Relaxed structures: Im-3 IrAs3(110) on F-43m InP(110)

1 cell of IrAs3(110) on 2 of InP(110), with [1-1-1] along [1-1-2]; the film is strained by −2.0% and −2.0% in the plane and +1.6% along its normal. The learned potential PET-MAD placed the film on the substrate, for up to three pairs of terminations. DFT then relaxed up to 6 Å on each side of the interface, with the rest of the substrate held and the rest of the film rigid, and the same atoms of each slab alone.

The interface (48 As, 22 In, 16 Ir and 22 P atoms), relaxed in r2SCAN+rVV10:
108
Lattice="4.162 5.886 0 -4.162 5.886 0 0 0 60.48" pbc="T T F"
P -2.083 4.235 7.187
P 2.079 4.235 7.187
In -0.003 5.468 7.848
In -0.003 11.354 7.848
In -2.079 8.816 9.408
In 2.084 8.816 9.408
P 0.002 1.466 9.508
P 0.002 7.352 9.508
P -2.08 4.383 11.541
P 2.082 4.383 11.541
In 0.002 5.865 11.601
In 0.002 11.752 11.601
P 0 1.472 13.648
In -2.081 2.943 13.648
In 2.081 2.943 13.648
P 0 7.358 13.648
In 0 0 15.729
P -2.081 4.415 15.729
P 2.081 4.415 15.729
In 0 5.886 15.729
P 0 1.472 17.81
In -2.081 2.943 17.81
In 2.081 2.943 17.81
P 0 7.358 17.81
In 0 0 19.891
P -2.081 4.415 19.891
P 2.081 4.415 19.891
In 0 5.886 19.891
P 0 1.472 21.972
In -2.081 2.943 21.972
In 2.081 2.943 21.972
P 0 7.358 21.972
P -2.033 4.479 24.045
In 0.086 5.894 24.048
In -0.01 11.749 24.013
P 2.108 4.348 24.094
P -0.04 1.502 26.051
P 0.153 7.364 26.107
In -2.054 3.083 26.161
In -2.015 8.682 26.16
In 3.946 5.676 27.875
P 1.936 4.235 28.267
P -2.291 4.26 28.473
In 0.276 6.272 28.462
Ir -2.151 6.353 29.466
As -1.599 8.637 30.049
As 1.022 8.58 29.965
As -0.169 0.469 30.587
As 1.023 5.569 31.41
As -1.423 5.522 31.545
As -0.252 2.214 32.26
Ir -2.341 3.415 32.303
Ir 1.811 3.466 32.314
As -0.251 10.508 32.387
As -1.477 7.313 33.295
As 0.944 7.264 33.258
As -0.268 0.45 34.126
As -1.551 4.264 34.465
As 1.004 4.271 34.466
Ir -2.352 6.377 35.369
Ir 1.812 6.377 35.37
As -1.552 2.6 36.263
As 1.001 2.595 36.269
As -0.272 6.411 36.609
As -3.22 5.488 37.48
As 2.674 5.504 37.488
Ir -2.35 3.435 38.419
Ir 1.814 3.434 38.417
As -0.265 8.106 38.371
As -0.27 4.647 38.464
As 0.952 1.369 39.351
As 2.682 7.268 39.357
As -0.267 6.34 40.227
As 2.624 4.275 40.568
As 1.012 10.156 40.573
Ir -2.35 6.377 41.468
Ir 1.81 6.377 41.468
As -1.552 8.486 42.362
As 1.001 8.482 42.367
As -0.272 0.525 42.708
As -1.488 5.504 43.587
As 0.942 5.488 43.578
As -0.265 2.22 44.469
Ir -2.348 3.434 44.516
Ir 1.812 3.435 44.518
As -0.27 10.533 44.563
As 0.952 7.255 45.45
As -1.48 7.269 45.456
As -0.267 0.453 46.325
As -1.538 4.275 46.666
As 1.012 4.269 46.672
Ir -2.352 6.377 47.566
Ir 1.812 6.377 47.567
As -1.541 2.606 48.466
As 1 2.595 48.479
As -0.269 6.426 48.832
As -3.241 5.452 49.595
As 2.654 5.444 49.655
Ir -2.346 3.49 50.621
As -0.237 8.134 50.58
Ir 1.816 3.411 50.651
As -0.256 4.71 50.736
As 2.727 7.281 51.419
As -3.178 7.054 51.473
As -0.267 6.476 52.506
As -3.178 4.652 52.735
As 2.722 4.212 52.825
Ir 1.909 6.341 53.341

The strained slab of Im-3 IrAs3(110) alone (48 As and 16 Ir atoms), relaxed in r2SCAN+rVV10:
64
Lattice="4.162 5.886 0 -4.162 5.886 0 0 0 38.4" pbc="T T F"
Ir -2.195 6.458 7.281
As -1.411 8.592 7.787
As 1.103 8.114 7.95
As -0.186 0.414 8.156
As -1.39 5.523 9.208
As 1.035 5.751 9.194
As -0.182 2.199 9.911
Ir -2.27 3.412 10.029
Ir 1.885 3.507 9.992
As -0.166 10.554 10.073
As -1.46 7.361 10.999
As 0.981 7.347 11.072
As -0.194 0.486 11.834
As -1.462 4.319 12.194
As 1.078 4.317 12.186
Ir -2.279 6.431 13.102
Ir 1.885 6.431 13.102
As 1.074 2.649 14.001
As -1.479 2.654 13.996
As -0.198 6.465 14.342
As -3.147 5.542 15.212
As 2.747 5.558 15.221
Ir 1.887 3.488 16.15
As -0.192 8.159 16.103
Ir -2.277 3.489 16.152
As -0.197 4.701 16.197
As -3.136 7.309 17.084
As 2.756 7.322 17.09
As -0.194 6.393 17.959
As 2.697 4.329 18.3
As 1.085 10.21 18.306
Ir -2.277 6.431 19.201
Ir 1.884 6.431 19.2
As -1.479 8.54 20.095
As 1.074 8.535 20.1
As -0.199 0.579 20.441
As 1.015 5.542 21.311
As -1.415 5.558 21.32
As -0.192 2.273 22.202
Ir -2.275 3.488 22.249
Ir 1.885 3.489 22.251
As -0.197 10.587 22.296
As -1.407 7.322 23.189
As 1.026 7.309 23.182
As -0.194 0.507 24.058
As -1.465 4.329 24.399
As 1.085 4.323 24.405
Ir -2.279 6.431 25.299
Ir 1.885 6.431 25.3
As 1.073 2.649 26.212
As -1.468 2.659 26.199
As -0.196 6.48 26.565
As -3.168 5.506 27.327
As 2.727 5.498 27.388
As -0.164 8.188 28.313
Ir -2.273 3.544 28.353
Ir 1.889 3.465 28.384
As -0.183 4.764 28.469
As -3.104 7.108 29.206
As 2.8 7.335 29.152
As -0.194 6.53 30.238
As -3.104 4.706 30.468
As 2.796 4.265 30.557
Ir 1.983 6.395 31.073

The interface (48 As, 22 In, 16 Ir and 22 P atoms), relaxed in r2SCAN+rVV10:
108
Lattice="4.162 5.886 0 -4.162 5.886 0 0 0 60.48" pbc="T T F"
P -2.083 4.235 7.017
P 2.079 4.235 7.017
In -0.003 5.468 7.678
In -0.003 11.354 7.678
In -2.079 8.816 9.237
In 2.084 8.816 9.237
P 0.002 1.466 9.337
P 0.002 7.352 9.337
P -2.08 4.383 11.371
P 2.082 4.383 11.371
In 0.002 5.865 11.431
In 0.002 11.752 11.431
P 0 1.472 13.477
In -2.081 2.943 13.477
In 2.081 2.943 13.477
P 0 7.358 13.477
In 0 0 15.558
P -2.081 4.415 15.558
P 2.081 4.415 15.558
In 0 5.886 15.558
P 0 1.472 17.639
In -2.081 2.943 17.639
In 2.081 2.943 17.639
P 0 7.358 17.639
In 0 0 19.72
P -2.081 4.415 19.72
P 2.081 4.415 19.72
In 0 5.886 19.72
P 0 1.472 21.801
In -2.081 2.943 21.801
In 2.081 2.943 21.801
P 0 7.358 21.801
P -2.092 4.423 23.882
P 2.056 4.405 23.87
In -0.009 5.894 23.903
In 4.136 5.867 23.865
P -0.067 1.444 25.943
In 2.009 2.911 25.93
In 2.039 8.814 25.945
P -0.034 7.364 25.998
P -2.07 4.593 27.905
In 4.066 5.856 28.02
P 2.082 4.276 28.054
In 0.095 6.082 28.225
Ir 0.528 3.445 29.501
As -1.783 3.845 30.077
As -0.268 1.324 30.275
As 1.413 7.388 30.307
As -1.589 6.153 31.119
As -0.305 10.191 31.422
As 1.364 4.327 31.513
Ir -3.653 6.383 32.429
Ir 0.477 6.437 32.38
As 1.299 2.622 33.282
As -0.332 8.564 33.258
As 2.575 6.458 33.627
As -2.8 5.537 34.52
As -0.375 5.539 34.487
As -1.587 2.264 35.377
Ir 0.49 3.479 35.425
Ir 0.492 9.365 35.423
As 2.57 4.691 35.47
As -2.802 7.313 36.363
As -0.37 7.3 36.357
As 2.573 6.384 37.233
As -2.86 4.319 37.574
As -0.31 4.314 37.579
Ir -3.674 6.422 38.474
Ir 0.49 6.422 38.474
As -0.321 2.64 39.374
As 1.288 8.531 39.368
As -1.594 6.456 39.714
As 1.352 5.548 40.593
As 3.782 5.533 40.584
Ir 0.492 3.479 41.522
As -1.587 8.15 41.476
Ir 0.49 9.365 41.524
As -1.592 4.691 41.569
As -0.37 1.413 42.456
As 1.36 7.313 42.462
As -1.589 6.384 43.331
As 1.302 4.319 43.673
As -0.31 10.2 43.678
Ir -3.672 6.422 44.573
Ir 0.488 6.422 44.573
As 1.288 2.645 45.467
As -0.321 8.526 45.472
As 2.568 6.456 45.813
As -2.81 5.548 46.692
As -0.38 5.533 46.683
As -1.587 2.264 47.574
Ir 0.49 3.479 47.623
Ir 0.492 9.365 47.621
As 2.57 4.691 47.668
As -2.788 7.318 48.538
As -0.358 7.297 48.546
As 2.585 6.387 49.417
As -2.867 4.329 49.768
As -0.35 4.289 49.773
Ir 0.502 6.378 50.649
Ir -3.656 6.47 50.64
As 1.374 8.459 51.53
As -0.281 2.722 51.641
As -1.571 6.8 51.818
As 3.686 5.472 52.615
As 1.357 5.119 52.685
As -1.639 8.528 53.462
Ir 0.503 9.445 53.462

The strained slab of Im-3 IrAs3(110) alone (48 As and 16 Ir atoms), relaxed in r2SCAN+rVV10:
64
Lattice="4.162 5.886 0 -4.162 5.886 0 0 0 38.4" pbc="T T F"
Ir 0.493 3.305 7.236
As -1.68 4.064 7.352
As -0.347 1.255 7.911
As 1.421 7.543 8.011
As -0.341 10.085 9.05
As 1.326 4.316 9.137
As -1.615 5.75 9.096
Ir -3.693 6.298 10.087
Ir 0.44 6.413 10.057
As 1.229 2.582 10.92
As -0.392 8.516 10.926
As 2.535 6.42 11.296
As -2.851 5.497 12.224
As -0.417 5.502 12.193
Ir 0.442 3.433 13.102
As 2.522 4.646 13.147
As 2.526 8.104 13.054
Ir 0.443 9.319 13.1
As -2.85 7.267 14.041
As -0.418 7.254 14.034
As 2.524 6.338 14.91
As -2.909 4.274 15.251
As -0.359 4.268 15.257
Ir -3.722 6.376 16.151
Ir 0.442 6.376 16.152
As 1.239 8.485 17.045
As -0.37 2.594 17.051
As -1.642 6.41 17.391
As 1.304 5.503 18.27
As 3.733 5.487 18.262
Ir 0.443 3.433 19.199
As -1.64 4.646 19.246
As -1.636 8.104 19.153
Ir 0.442 9.32 19.201
As -0.418 1.368 20.133
As 1.312 7.267 20.139
As -1.638 6.338 21.009
As 1.253 4.274 21.35
As -0.359 10.154 21.355
Ir 0.44 6.376 22.25
Ir -3.72 6.376 22.25
As 1.239 2.599 23.144
As -0.37 8.48 23.15
As 2.52 6.41 23.49
As -2.859 5.503 24.369
As -0.429 5.487 24.361
Ir 0.442 3.433 25.3
As 2.522 4.646 25.345
As 2.526 8.104 25.252
Ir 0.443 9.319 25.298
As -2.836 7.272 26.215
As -0.407 7.251 26.223
As 2.537 6.341 27.094
As -0.399 4.243 27.45
As -2.916 4.283 27.445
Ir 0.454 6.333 28.326
Ir -3.705 6.424 28.317
As 1.325 8.413 29.208
As -0.33 2.676 29.319
As -1.619 6.755 29.495
As 3.638 5.426 30.293
As 1.308 5.073 30.362
As -1.687 8.482 31.14
Ir 0.455 9.399 31.14
